Relaxed crystal structures

Bi7Ni4PO24 (Pmm2), relaxed in r2SCAN+U:
{"group": "Pmm2", "cell": {"a": 6.741, "b": 6.77, "c": 9.527}, "sites": [["P", "1a", 0, 0, 0.3274], ["Bi", "1a", 0, 0, 0.6491], ["Ni", "1a", 0, 0, 0.009], ["Bi", "1d", 0.5, 0.5, 0.3321], ["Bi", "1d", 0.5, 0.5, 0.6652], ["Ni", "1d", 0.5, 0.5, 0.0012], ["Bi", "1b", 0, 0.5, 0.1747], ["Bi", "1b", 0, 0.5, 0.8314], ["Ni", "1b", 0, 0.5, 0.4932], ["Bi", "1c", 0.5, 0, 0.1769], ["Bi", "1c", 0.5, 0, 0.8356], ["Ni", "1c", 0.5, 0, 0.496], ["O", "2e", 0.2991, 0, 0.0036], ["O", "2e", 0.2802, 0, 0.336], ["O", "2e", 0.3089, 0, 0.6592], ["O", "2f", 0.1979, 0.5, 0.0048], ["O", "2f", 0.1944, 0.5, 0.34], ["O", "2f", 0.1897, 0.5, 0.6568], ["O", "2g", 0, 0.1756, 0.4611], ["O", "2g", 0, 0.1704, 0.1962], ["O", "2g", 0, 0.1906, 0.8302], ["O", "2h", 0.5, 0.2982, 0.4983], ["O", "2h", 0.5, 0.3089, 0.1631], ["O", "2h", 0.5, 0.3095, 0.8372]]}

Bi7Ni4AsO24 (P2/c), relaxed in r2SCAN+U:
{"group": "P2/c", "cell": {"a": 9.579, "b": 9.595, "c": 9.552, "beta": 90.27}, "sites": [["As", "2e", 0, 0.1678, 0.25], ["Bi", "2e", 0, 0.8444, 0.25], ["Ni", "2e", 0, 0.4977, 0.25], ["Bi", "2f", 0.5, 0.1666, 0.25], ["Bi", "2f", 0.5, 0.8313, 0.25], ["Ni", "2f", 0.5, 0.501, 0.25], ["Ni", "4g", 0.244, -0.0015, 0.4982], ["Bi", "4g", 0.241, 0.3293, 0.4942], ["Bi", "4g", 0.2461, 0.6689, 0.5045], ["O", "4g", 0.1437, 0.5029, 0.4015], ["O", "4g", 0.1379, 0.1618, 0.3917], ["O", "4g", 0.1593, 0.8388, 0.3974], ["O", "4g", 0.092, 0.0239, 0.1561], ["O", "4g", 0.0894, 0.3159, 0.1627], ["O", "4g", 0.0895, 0.669, 0.151], ["O", "4g", 0.6594, 0.5021, 0.3971], ["O", "4g", 0.6503, 0.1611, 0.4088], ["O", "4g", 0.6634, 0.8387, 0.4043], ["O", "4g", 0.6008, -0.0001, 0.1505], ["O", "4g", 0.5989, 0.3371, 0.1559], ["O", "4g", 0.5941, 0.6622, 0.1498]]}

Bi7Ni4AsO24 (P2/c), relaxed in HSE06:
{"group": "P2/c", "cell": {"a": 9.551, "b": 9.512, "c": 9.536, "beta": 90.25}, "sites": [["As", "2e", 0, 0.1684, 0.25], ["Bi", "2e", 0, 0.8446, 0.25], ["Ni", "2e", 0, 0.4979, 0.25], ["Bi", "2f", 0.5, 0.1668, 0.25], ["Bi", "2f", 0.5, 0.8309, 0.25], ["Ni", "2f", 0.5, 0.501, 0.25], ["Ni", "4g", 0.2445, -0.0015, 0.4981], ["Bi", "4g", 0.2411, 0.3292, 0.4942], ["Bi", "4g", 0.2458, 0.6691, 0.5044], ["O", "4g", 0.1444, 0.5029, 0.4027], ["O", "4g", 0.1382, 0.1635, 0.3913], ["O", "4g", 0.1575, 0.8374, 0.3984], ["O", "4g", 0.0913, 0.0233, 0.1572], ["O", "4g", 0.0897, 0.3155, 0.1619], ["O", "4g", 0.0908, 0.6712, 0.1512], ["O", "4g", 0.6598, 0.5018, 0.3992], ["O", "4g", 0.6502, 0.1629, 0.4079], ["O", "4g", 0.6615, 0.8369, 0.4052], ["O", "4g", 0.6, -0.0005, 0.152], ["O", "4g", 0.5998, 0.3355, 0.1558], ["O", "4g", 0.5957, 0.664, 0.1507]]}

Bi7Ni3GaSiO24 (P2/c), relaxed in r2SCAN+U:
{"group": "P2/c", "cell": {"a": 9.566, "b": 9.527, "c": 9.499, "beta": 90.17}, "sites": [["Si", "2e", 0, 0.1686, 0.25], ["Bi", "2e", 0, 0.8509, 0.25], ["Ga", "2e", 0, 0.4961, 0.25], ["Bi", "2f", 0.5, 0.1661, 0.25], ["Bi", "2f", 0.5, 0.8309, 0.25], ["Ni", "2f", 0.5, 0.5016, 0.25], ["Ni", "4g", 0.2397, -0.0009, 0.5005], ["Bi", "4g", 0.2379, 0.3259, 0.4907], ["Bi", "4g", 0.2442, 0.6692, 0.5065], ["O", "4g", 0.1402, 0.5028, 0.3965], ["O", "4g", 0.1334, 0.163, 0.3901], ["O", "4g", 0.1588, 0.8381, 0.3969], ["O", "4g", 0.0908, 0.0295, 0.1571], ["O", "4g", 0.0872, 0.3199, 0.1646], ["O", "4g", 0.0877, 0.6649, 0.1526], ["O", "4g", 0.6631, 0.5048, 0.3988], ["O", "4g", 0.6514, 0.1608, 0.4079], ["O", "4g", 0.6659, 0.8385, 0.4018], ["O", "4g", 0.6009, -0.0001, 0.1485], ["O", "4g", 0.599, 0.3381, 0.1564], ["O", "4g", 0.5944, 0.6612, 0.1481]]}

Bi14Mg3Ni5As2O48 (P2), relaxed in r2SCAN+U:
{"group": "P2", "cell": {"a": 9.58, "b": 9.607, "c": 9.564, "beta": 90.29}, "sites": [["As", "1a", 0, 0.1685, 0], ["Bi", "1a", 0, 0.844, 0], ["Mg", "1a", 0, 0.4974, 0], ["Bi", "1c", 0.5, 0.166, 0], ["Bi", "1c", 0.5, 0.8315, 0], ["Ni", "1c", 0.5, 0.501, 0], ["As", "1b", 0, 0.8328, 0.5], ["Bi", "1b", 0, 0.1554, 0.5], ["Ni", "1b", 0, 0.5024, 0.5], ["Bi", "1d", 0.5, 0.833, 0.5], ["Bi", "1d", 0.5, 0.1693, 0.5], ["Ni", "1d", 0.5, 0.4991, 0.5], ["Mg", "2e", 0.2428, 0.9998, 0.2483], ["Ni", "2e", 0.2442, 0.0014, 0.7482], ["Bi", "2e", 0.2418, 0.3305, 0.2448], ["Bi", "2e", 0.241, 0.6712, 0.744], ["Bi", "2e", 0.2466, 0.669, 0.2552], ["Bi", "2e", 0.2461, 0.3307, 0.7545], ["O", "2e", 0.1447, 0.5035, 0.1535], ["O", "2e", 0.1427, 0.4971, 0.6527], ["O", "2e", 0.1372, 0.1634, 0.1418], ["O", "2e", 0.1381, 0.8383, 0.6412], ["O", "2e", 0.1584, 0.8366, 0.1475], ["O", "2e", 0.1589, 0.1609, 0.6476], ["O", "2e", 0.092, 0.0236, 0.9065], ["O", "2e", 0.0917, 0.9755, 0.4065], ["O", "2e", 0.0901, 0.3149, 0.9127], ["O", "2e", 0.0895, 0.6842, 0.4128], ["O", "2e", 0.0905, 0.671, 0.9005], ["O", "2e", 0.0902, 0.3308, 0.4015], ["O", "2e", 0.6602, 0.5021, 0.1467], ["O", "2e", 0.6581, 0.4983, 0.6468], ["O", "2e", 0.6496, 0.161, 0.1595], ["O", "2e", 0.6493, 0.8375, 0.6585], ["O", "2e", 0.662, 0.8388, 0.1555], ["O", "2e", 0.6623, 0.1633, 0.6543], ["O", "2e", 0.6007, 0.9996, 0.9017], ["O", "2e", 0.6011, 0.0004, 0.4014], ["O", "2e", 0.5992, 0.3368, 0.9063], ["O", "2e", 0.5995, 0.6628, 0.4063], ["O", "2e", 0.5945, 0.6624, 0.9002], ["O", "2e", 0.5946, 0.3379, 0.4001]]}

LiBi7Ni3SeO24 (P2), relaxed in r2SCAN+U:
{"group": "P2", "cell": {"a": 9.594, "b": 9.568, "c": 9.591, "beta": 90.7}, "sites": [["Se", "1a", 0, 0.1721, 0], ["Bi", "1a", 0, 0.8434, 0], ["Ni", "1a", 0, 0.4995, 0], ["Bi", "1c", 0.5, 0.1651, 0], ["Bi", "1c", 0.5, 0.8347, 0], ["Ni", "1c", 0.5, 0.5007, 0], ["Se", "1b", 0, 0.8327, 0.5], ["Bi", "1b", 0, 0.1546, 0.5], ["Ni", "1b", 0, 0.5011, 0.5], ["Bi", "1d", 0.5, 0.8317, 0.5], ["Bi", "1d", 0.5, 0.1688, 0.5], ["Ni", "1d", 0.5, 0.5001, 0.5], ["Li", "2e", 0.2534, 0.9968, 0.247], ["Ni", "2e", 0.2464, 0.0023, 0.7457], ["Bi", "2e", 0.2439, 0.3297, 0.2462], ["Bi", "2e", 0.2429, 0.6693, 0.7461], ["Bi", "2e", 0.248, 0.6734, 0.2503], ["Bi", "2e", 0.2483, 0.3308, 0.7517], ["O", "2e", 0.1435, 0.5035, 0.1528], ["O", "2e", 0.1424, 0.4968, 0.6522], ["O", "2e", 0.1327, 0.1672, 0.1357], ["O", "2e", 0.1357, 0.8372, 0.6416], ["O", "2e", 0.1574, 0.8407, 0.1461], ["O", "2e", 0.1579, 0.16, 0.6477], ["O", "2e", 0.0912, 0.0293, 0.9075], ["O", "2e", 0.0918, 0.9688, 0.4096], ["O", "2e", 0.0897, 0.3181, 0.9126], ["O", "2e", 0.089, 0.6868, 0.4146], ["O", "2e", 0.0904, 0.6682, 0.9001], ["O", "2e", 0.0895, 0.3294, 0.4009], ["O", "2e", 0.6588, 0.5006, 0.1461], ["O", "2e", 0.6596, 0.5013, 0.6472], ["O", "2e", 0.6512, 0.1614, 0.1602], ["O", "2e", 0.6469, 0.8364, 0.6588], ["O", "2e", 0.6661, 0.8399, 0.155], ["O", "2e", 0.6627, 0.1636, 0.6532], ["O", "2e", 0.5997, 1.0003, 0.9013], ["O", "2e", 0.6016, -0.0001, 0.402], ["O", "2e", 0.5989, 0.3365, 0.9065], ["O", "2e", 0.6009, 0.6618, 0.4051], ["O", "2e", 0.5935, 0.6636, 0.9026], ["O", "2e", 0.5945, 0.339, 0.4007]]}

Bi7CuNi3AsO24 (Cmme), relaxed in r2SCAN+U:
{"group": "Cmme", "cell": {"a": 13.503, "b": 13.608, "c": 9.593}, "sites": [["As", "4g", 0, 0.25, 0.1682], ["Bi", "4g", 0, 0.25, 0.8411], ["Ni", "4g", 0, 0.25, 0.4994], ["Ni", "4b", 0.25, 0, 0.5], ["Bi", "8l", 0.25, 0, 0.1657], ["Cu", "4c", 0, 0, 0], ["Bi", "8m", 0, 0.0028, 0.3295], ["Ni", "4e", 0.25, 0.25, 0], ["Bi", "8n", 0.242, 0.25, 0.3306], ["O", "8n", 0.1499, 0.25, 0.5056], ["O", "8n", 0.1398, 0.25, 0.1632], ["O", "8n", 0.1581, 0.25, 0.8372], ["O", "8m", 0, 0.1582, 0.0239], ["O", "8m", 0, 0.1608, 0.317], ["O", "8m", 0, 0.1534, 0.6672], ["O", "8i", 0.0995, 0, 0.5], ["O", "16o", 0.0943, -0.008, 0.1556], ["O", "8j", 0.25, 0.1009, 0], ["O", "16o", 0.2444, 0.095, 0.3359]]}

Bi7Ni4AsO24 (Cmme), relaxed in r2SCAN+U:
{"group": "Cmme", "cell": {"a": 13.494, "b": 13.56, "c": 9.596}, "sites": [["As", "4g", 0, 0.25, 0.1672], ["Bi", "4g", 0, 0.25, 0.8413], ["Ni", "4g", 0, 0.25, 0.4991], ["Ni", "4b", 0.25, 0, 0.5], ["Bi", "8l", 0.25, 0, 0.1665], ["Ni", "4c", 0, 0, 0], ["Bi", "8m", 0, 0.0027, 0.3296], ["Ni", "4e", 0.25, 0.25, 0], ["Bi", "8n", 0.2419, 0.25, 0.3308], ["O", "8n", 0.1499, 0.25, 0.5056], ["O", "8n", 0.1399, 0.25, 0.1626], ["O", "8n", 0.1582, 0.25, 0.8373], ["O", "8m", 0, 0.1573, 0.0233], ["O", "8m", 0, 0.1609, 0.3162], ["O", "8m", 0, 0.154, 0.6672], ["O", "8i", 0.0992, 0, 0.5], ["O", "16o", 0.0958, -0.009, 0.16], ["O", "8j", 0.25, 0.1007, 0], ["O", "16o", 0.2438, 0.0954, 0.3367]]}

Bi14Mg3Ni5As2O48 (Cmmm), relaxed in r2SCAN+U:
{"group": "Cmmm", "cell": {"a": 13.502, "b": 13.593, "c": 9.606}, "sites": [["As", "4k", 0, 0, 0.1575], ["Mg", "2d", 0, 0, 0.5], ["Bi", "4l", 0, 0.5, 0.1692], ["Ni", "2c", 0.5, 0, 0.5], ["Bi", "8m", 0.25, 0.25, 0.166], ["Ni", "4f", 0.25, 0.25, 0.5], ["Mg", "4g", 0.2398, 0, 0], ["Bi", "8o", 0.2434, 0, 0.3307], ["Ni", "4i", 0, 0.2457, 0], ["Bi", "8n", 0, 0.2447, 0.3291], ["O", "4h", 0.1454, 0, 0.5], ["O", "8o", 0.138, 0, 0.1608], ["O", "4i", 0, 0.0877, 0], ["O", "8n", 0, 0.0888, 0.3074], ["O", "4h", 0.3445, 0, 0.5], ["O", "8o", 0.3411, 0, 0.1638], ["O", "4i", 0, 0.4007, 0], ["O", "8n", 0, 0.402, 0.3383], ["O", "8q", 0.0989, 0.2391, 0.5], ["O", "16r", 0.096, 0.2535, 0.1602], ["O", "8p", 0.2468, 0.1504, 0], ["O", "16r", 0.2476, 0.1544, 0.3364]]}
